Relaxed structures from a DFT study of SO2 adsorbed on bare TiN(100)

They can include metastable forms and reference structures, such as a clean host or a free molecule. Learned potentials proposed many of the starting structures, and made any amorphous part.

A slab (N52O2STi52), relaxed in r2SCAN+rVV10 with the first 52 atoms held:
107
Lattice="10.77 0 0 0 10.77 0 0 0 23" pbc="T T F"
N 0 0 5
Ti 2.071 0.414 5
N 4.142 0.828 5
Ti 6.213 1.243 5
N 8.285 1.657 5
Ti 10.356 2.071 5
N 1.657 2.485 5
Ti 3.728 2.9 5
N 5.799 3.314 5
Ti 7.87 3.728 5
N 9.941 4.142 5
Ti 1.243 4.557 5
N 3.314 4.971 5
Ti 5.385 5.385 5
N 7.456 5.799 5
Ti 9.527 6.213 5
N 0.828 6.628 5
Ti 2.9 7.042 5
N 4.971 7.456 5
Ti 7.042 7.87 5
N 9.113 8.285 5
Ti 0.414 8.699 5
N 2.485 9.113 5
Ti 4.557 9.527 5
N 6.628 9.941 5
Ti 8.699 10.356 5
Ti 0 0 7.112
N 2.071 0.414 7.112
Ti 4.142 0.828 7.112
N 6.213 1.243 7.112
Ti 8.285 1.657 7.112
N 10.356 2.071 7.112
Ti 1.657 2.485 7.112
N 3.728 2.9 7.112
Ti 5.799 3.314 7.112
N 7.87 3.728 7.112
Ti 9.941 4.142 7.112
N 1.243 4.557 7.112
Ti 3.314 4.971 7.112
N 5.385 5.385 7.112
Ti 7.456 5.799 7.112
N 9.527 6.213 7.112
Ti 0.828 6.628 7.112
N 2.9 7.042 7.112
Ti 4.971 7.456 7.112
N 7.042 7.87 7.112
Ti 9.113 8.285 7.112
N 0.414 8.699 7.112
Ti 2.485 9.113 7.112
N 4.557 9.527 7.112
Ti 6.628 9.941 7.112
N 8.699 10.356 7.112
Ti 2.046 0.412 9.226
N 4.138 0.828 9.239
Ti 6.219 1.244 9.224
N 8.29 1.654 9.244
Ti 10.361 2.052 9.232
N 1.652 2.488 9.248
Ti 3.722 2.901 9.229
N 5.799 3.314 9.239
Ti 7.874 3.728 9.228
N 9.943 4.142 9.249
Ti 1.237 4.573 9.233
N 3.308 4.971 9.245
Ti 5.377 5.384 9.224
N 7.459 5.8 9.243
Ti 9.547 6.23 9.229
Ti 2.872 7.032 9.225
N 4.966 7.455 9.238
Ti 7.052 7.873 9.217
N 9.111 8.283 9.233
Ti 0.399 8.696 9.185
N 2.488 9.114 9.23
Ti 4.563 9.527 9.214
N 6.635 9.943 9.24
Ti 8.723 10.35 9.23
N 0 0 9.277
N 0.827 6.627 9.277
N 0.439 8.704 11.136
Ti 4.144 0.828 11.227
Ti 8.299 1.651 11.238
Ti 1.649 2.468 11.241
Ti 5.8 3.312 11.232
Ti 9.944 4.161 11.239
Ti 3.301 4.976 11.241
Ti 7.447 5.795 11.23
Ti 4.976 7.459 11.225
Ti 2.505 9.118 11.215
Ti 6.617 9.942 11.229
Ti 9.086 8.278 11.305
N 8.683 10.358 11.349
N 2.081 0.412 11.37
N 6.214 1.243 11.378
N 10.358 2.058 11.39
N 3.726 2.901 11.38
N 7.869 3.727 11.38
N 1.238 4.568 11.389
N 5.38 5.384 11.379
N 9.514 6.203 11.353
N 2.905 7.049 11.366
N 7.036 7.869 11.382
N 4.56 9.529 11.372
Ti 0.824 6.683 11.48
Ti 0.022 10.719 11.478
O 0.581 7.395 13.36
O 0.066 9.965 13.358
S 10.23 8.507 13.615

A slab (N52O2STi52), relaxed in r2SCAN+rVV10 with the first 52 atoms held:
107
Lattice="10.77 0 0 0 10.77 0 0 0 23" pbc="T T F"
N 0 0 5
Ti 2.071 0.414 5
N 4.142 0.828 5
Ti 6.213 1.243 5
N 8.285 1.657 5
Ti 10.356 2.071 5
N 1.657 2.485 5
Ti 3.728 2.9 5
N 5.799 3.314 5
Ti 7.87 3.728 5
N 9.941 4.142 5
Ti 1.243 4.557 5
N 3.314 4.971 5
Ti 5.385 5.385 5
N 7.456 5.799 5
Ti 9.527 6.213 5
N 0.828 6.628 5
Ti 2.9 7.042 5
N 4.971 7.456 5
Ti 7.042 7.87 5
N 9.113 8.285 5
Ti 0.414 8.699 5
N 2.485 9.113 5
Ti 4.557 9.527 5
N 6.628 9.941 5
Ti 8.699 10.356 5
Ti 0 0 7.112
N 2.071 0.414 7.112
Ti 4.142 0.828 7.112
N 6.213 1.243 7.112
Ti 8.285 1.657 7.112
N 10.356 2.071 7.112
Ti 1.657 2.485 7.112
N 3.728 2.9 7.112
Ti 5.799 3.314 7.112
N 7.87 3.728 7.112
Ti 9.941 4.142 7.112
N 1.243 4.557 7.112
Ti 3.314 4.971 7.112
N 5.385 5.385 7.112
Ti 7.456 5.799 7.112
N 9.527 6.213 7.112
Ti 0.828 6.628 7.112
N 2.9 7.042 7.112
Ti 4.971 7.456 7.112
N 7.042 7.87 7.112
Ti 9.113 8.285 7.112
N 0.414 8.699 7.112
Ti 2.485 9.113 7.112
N 4.557 9.527 7.112
Ti 6.628 9.941 7.112
N 8.699 10.356 7.112
N 0.002 0.001 9.23
Ti 2.077 0.414 9.214
N 4.15 0.83 9.24
Ti 6.238 1.237 9.23
Ti 10.33 2.069 9.226
N 1.652 2.485 9.239
Ti 3.733 2.901 9.224
N 5.805 3.311 9.245
Ti 7.875 3.708 9.232
N 9.937 4.145 9.248
Ti 1.237 4.558 9.229
N 3.314 4.971 9.239
Ti 5.388 5.385 9.228
N 7.457 5.799 9.249
Ti 9.522 6.23 9.234
N 0.822 6.628 9.245
Ti 2.891 7.041 9.224
N 4.974 7.457 9.243
Ti 7.062 7.887 9.229
Ti 0.386 8.688 9.226
N 2.48 9.112 9.238
Ti 4.567 9.529 9.217
N 6.626 9.94 9.233
Ti 8.683 10.353 9.185
N 8.284 1.657 9.277
N 9.111 8.283 9.277
N 8.724 10.36 11.137
Ti 0.019 0.004 11.215
Ti 4.131 0.828 11.229
Ti 1.659 2.485 11.227
Ti 5.813 3.308 11.238
Ti 9.933 4.124 11.242
Ti 3.315 4.969 11.232
Ti 7.459 5.818 11.239
Ti 0.816 6.633 11.241
Ti 4.962 7.452 11.23
Ti 2.49 9.116 11.225
N 6.197 1.245 11.348
Ti 6.6 9.935 11.305
N 2.074 0.416 11.372
N 10.365 2.069 11.37
N 3.728 2.9 11.378
N 7.872 3.715 11.39
N 1.241 4.557 11.38
N 5.383 5.384 11.38
N 9.523 6.225 11.389
N 2.895 7.041 11.379
N 7.028 7.859 11.353
N 0.42 8.706 11.366
N 4.551 9.526 11.382
Ti 8.306 1.605 11.481
Ti 9.108 8.339 11.478
O 8.349 0.851 13.359
O 8.864 9.052 13.36
S 7.743 10.163 13.615

A slab (N52O2STi52), relaxed in rev-vdW-DF2 with the first 52 atoms held:
107
Lattice="10.7851 0 0 0 10.7851 0 0 0 23.0322" pbc="T T F"
N 0 0 5.007
Ti 2.074 0.415 5.007
N 4.148 0.829 5.007
Ti 6.222 1.245 5.007
N 8.297 1.659 5.007
Ti 10.37 2.074 5.007
N 1.659 2.489 5.007
Ti 3.733 2.904 5.007
N 5.807 3.319 5.007
Ti 7.881 3.733 5.007
N 9.955 4.148 5.007
Ti 1.245 4.563 5.007
N 3.319 4.978 5.007
Ti 5.393 5.393 5.007
N 7.466 5.807 5.007
Ti 9.54 6.222 5.007
N 0.829 6.637 5.007
Ti 2.904 7.052 5.007
N 4.978 7.466 5.007
Ti 7.052 7.881 5.007
N 9.126 8.297 5.007
Ti 0.415 8.711 5.007
N 2.489 9.126 5.007
Ti 4.563 9.54 5.007
N 6.637 9.955 5.007
Ti 8.711 10.37 5.007
Ti 0 0 7.122
N 2.074 0.415 7.122
Ti 4.148 0.829 7.122
N 6.222 1.245 7.122
Ti 8.297 1.659 7.122
N 10.37 2.074 7.122
Ti 1.659 2.489 7.122
N 3.733 2.904 7.122
Ti 5.807 3.319 7.122
N 7.881 3.733 7.122
Ti 9.955 4.148 7.122
N 1.245 4.563 7.122
Ti 3.319 4.978 7.122
N 5.393 5.393 7.122
Ti 7.466 5.807 7.122
N 9.54 6.222 7.122
Ti 0.829 6.637 7.122
N 2.904 7.052 7.122
Ti 4.978 7.466 7.122
N 7.052 7.881 7.122
Ti 9.126 8.297 7.122
N 0.415 8.711 7.122
Ti 2.489 9.126 7.122
N 4.563 9.54 7.122
Ti 6.637 9.955 7.122
N 8.711 10.37 7.122
Ti 2.048 0.413 9.235
Ti 6.227 1.246 9.232
Ti 10.375 2.054 9.24
Ti 3.729 2.905 9.236
Ti 7.884 3.733 9.235
Ti 1.239 4.58 9.241
Ti 5.385 5.391 9.232
Ti 9.561 6.238 9.239
Ti 2.875 7.042 9.234
Ti 7.062 7.883 9.226
N 9.124 8.295 9.245
Ti 0.399 8.708 9.196
N 2.491 9.127 9.243
Ti 4.569 9.541 9.223
Ti 8.736 10.365 9.24
N 0 0 9.29
N 4.144 0.829 9.252
N 8.302 1.657 9.258
N 1.655 2.491 9.261
N 5.807 3.318 9.252
N 9.957 4.148 9.261
N 3.313 4.978 9.258
N 7.47 5.808 9.255
N 0.828 6.636 9.29
N 4.973 7.466 9.251
N 6.644 9.957 9.253
Ti 4.15 0.829 11.24
Ti 5.808 3.317 11.246
Ti 7.458 5.803 11.244
Ti 4.982 7.47 11.238
N 0.438 8.716 11.156
Ti 2.506 9.13 11.23
Ti 6.627 9.956 11.243
Ti 8.309 1.654 11.252
Ti 1.652 2.475 11.254
Ti 9.957 4.163 11.252
Ti 3.308 4.982 11.254
Ti 9.1 8.29 11.314
N 2.084 0.414 11.384
N 6.223 1.245 11.392
N 10.372 2.062 11.404
N 3.732 2.905 11.393
N 7.88 3.732 11.393
N 1.24 4.573 11.403
N 5.388 5.392 11.392
N 9.527 6.211 11.368
N 2.91 7.059 11.38
N 7.046 7.88 11.396
N 4.566 9.542 11.386
N 8.695 10.372 11.365
Ti 0.827 6.686 11.489
Ti 0.021 10.74 11.489
O 0.59 7.395 13.382
O 0.069 9.991 13.38
S 10.243 8.518 13.636

A slab (N52O2STi52), relaxed in vdW-DF2 with the first 52 atoms held:
107
Lattice="11.0371 0 0 0 11.0371 0 0 0 23.5704" pbc="T T F"
N 0 0 5.124
Ti 2.122 0.424 5.124
N 4.245 0.849 5.124
Ti 6.367 1.274 5.124
N 8.491 1.698 5.124
Ti 10.613 2.122 5.124
N 1.698 2.547 5.124
Ti 3.821 2.972 5.124
N 5.943 3.396 5.124
Ti 8.065 3.821 5.124
N 10.188 4.245 5.124
Ti 1.274 4.67 5.124
N 3.396 5.094 5.124
Ti 5.519 5.519 5.124
N 7.641 5.943 5.124
Ti 9.763 6.367 5.124
N 0.849 6.792 5.124
Ti 2.972 7.217 5.124
N 5.094 7.641 5.124
Ti 7.217 8.065 5.124
N 9.339 8.491 5.124
Ti 0.424 8.915 5.124
N 2.547 9.339 5.124
Ti 4.67 9.763 5.124
N 6.792 10.188 5.124
Ti 8.915 10.613 5.124
Ti 0 0 7.288
N 2.122 0.424 7.288
Ti 4.245 0.849 7.288
N 6.367 1.274 7.288
Ti 8.491 1.698 7.288
N 10.613 2.122 7.288
Ti 1.698 2.547 7.288
N 3.821 2.972 7.288
Ti 5.943 3.396 7.288
N 8.065 3.821 7.288
Ti 10.188 4.245 7.288
N 1.274 4.67 7.288
Ti 3.396 5.094 7.288
N 5.519 5.519 7.288
Ti 7.641 5.943 7.288
N 9.763 6.367 7.288
Ti 0.849 6.792 7.288
N 2.972 7.217 7.288
Ti 5.094 7.641 7.288
N 7.217 8.065 7.288
Ti 9.339 8.491 7.288
N 0.424 8.915 7.288
Ti 2.547 9.339 7.288
N 4.67 9.763 7.288
Ti 6.792 10.188 7.288
N 8.915 10.613 7.288
Ti 6.377 1.277 9.449
Ti 5.506 5.516 9.449
Ti 7.233 8.068 9.445
Ti 0.408 8.912 9.428
Ti 4.677 9.764 9.436
N 0.001 0.001 9.503
Ti 2.084 0.42 9.452
N 4.24 0.849 9.479
N 8.498 1.696 9.485
Ti 10.62 2.093 9.463
N 1.692 2.549 9.492
Ti 3.813 2.974 9.457
N 5.943 3.396 9.479
Ti 8.07 3.821 9.454
N 10.19 4.246 9.491
Ti 1.266 4.694 9.465
N 3.388 5.094 9.486
N 7.645 5.944 9.483
Ti 9.796 6.392 9.461
N 0.848 6.791 9.503
Ti 2.931 7.201 9.454
N 5.089 7.64 9.478
N 9.336 8.489 9.469
N 2.554 9.34 9.464
N 6.801 10.19 9.48
Ti 8.952 10.606 9.465
N 0.458 8.921 11.414
Ti 4.247 0.854 11.507
Ti 8.514 1.692 11.522
Ti 1.683 2.521 11.527
Ti 5.944 3.393 11.515
Ti 10.195 4.274 11.522
Ti 3.377 5.098 11.527
Ti 7.629 5.93 11.511
Ti 5.106 7.642 11.506
Ti 2.586 9.347 11.488
Ti 6.773 10.194 11.511
N 2.13 0.421 11.645
N 6.366 1.274 11.646
N 3.818 2.972 11.649
N 8.064 3.82 11.649
N 5.514 5.517 11.646
N 9.748 6.357 11.622
N 2.975 7.226 11.639
Ti 9.287 8.478 11.59
N 4.675 9.766 11.641
N 8.898 10.614 11.617
N 10.616 2.106 11.665
N 1.268 4.684 11.665
N 7.211 8.063 11.657
Ti 0.846 6.864 11.816
Ti 0.029 10.97 11.815
O 0.564 7.559 13.709
O 0.031 10.218 13.707
S 10.459 8.714 14.014
